Relaxed crystal structures

Rb2Te7 (R-3), relaxed in r2SCAN+rVV10:
{"group": "R-3", "cell": {"a": 9.692, "c": 13.126}, "sites": [["Rb", "6c", 0, 0, 0.3299], ["Te", "3a", 0, 0, 0], ["Te", "18f", 0.2832, 0.0273, 0.1122]]}

RbYTe5 (P4bm), relaxed in r2SCAN+rVV10:
{"group": "P4bm", "cell": {"a": 7.418, "c": 8.823}, "sites": [["Y", "2a", 0, 0, 0], ["Rb", "2a", 0, 0, 0.5002], ["Te", "4c", 0.1988, 0.6988, 0.1809], ["Te", "2b", 0.5, 0, 0.3848], ["Te", "4c", 0.3649, 0.8649, 0.8178]]}

RbY2Te5 (Fmm2), relaxed in r2SCAN+rVV10:
{"group": "Fmm2", "cell": {"a": 12.183, "b": 11.242, "c": 16.137}, "sites": [["Rb", "8b", 0.25, 0.25, 0.253], ["Y", "8c", 0, 0.1603, 0.0169], ["Y", "8d", 0.3446, 0, 0.0229], ["Te", "8b", 0.25, 0.25, -0.0043], ["Te", "8d", 0.1454, 0, 0.1326], ["Te", "8d", 0.1135, 0, -0.1242], ["Te", "8c", 0, 0.3604, 0.1447], ["Te", "8c", 0, 0.3779, -0.1252]]}

RbTe6 (Cmmm), relaxed in r2SCAN+rVV10:
{"group": "Cmmm", "cell": {"a": 9.32, "b": 12.973, "c": 4.248}, "sites": [["Rb", "2a", 0, 0, 0], ["Te", "4i", 0, 0.358, 0], ["Te", "8q", 0.2257, 0.3697, 0.5]]}

RbY3Te5 (C2/m), relaxed in r2SCAN+rVV10:
{"group": "C2/m", "cell": {"a": 26.493, "b": 4.397, "c": 15.269, "beta": 131.74}, "sites": [["Rb", "4i", 0.7516, 0, 0.3273], ["Y", "2a", 0, 0, 0], ["Y", "2c", 0, 0, 0.5], ["Y", "4i", 0.4687, 0, 0.7217], ["Y", "4i", 0.6684, 0, 0.9446], ["Te", "4i", 0.0694, 0, 0.7597], ["Te", "4i", 0.5767, 0, -0.0027], ["Te", "4i", 0.1112, 0, 0.2789], ["Te", "4i", 0.5926, 0, 0.5299], ["Te", "4i", 0.2492, 0, 0.1244]]}

RbY3Te5 (P21/m), no spin, relaxed in r2SCAN+rVV10:
{"group": "P2_1/m", "cell": {"a": 11.559, "b": 4.391, "c": 15.173, "beta": 118.68}, "sites": [["Rb", "2e", 0.5538, 0.75, 0.3432], ["Y", "2e", 0.9622, 0.75, 0.8587], ["Y", "2e", 0.026, 0.75, 0.39], ["Y", "2e", 0.3427, 0.75, 0.987], ["Te", "2e", 0.1465, 0.25, 0.8454], ["Te", "2e", 0.1775, 0.75, 0.0942], ["Te", "2e", 0.2034, 0.25, 0.3667], ["Te", "2e", 0.1631, 0.75, 0.6145], ["Te", "2e", 0.5056, 0.25, 0.1272]]}
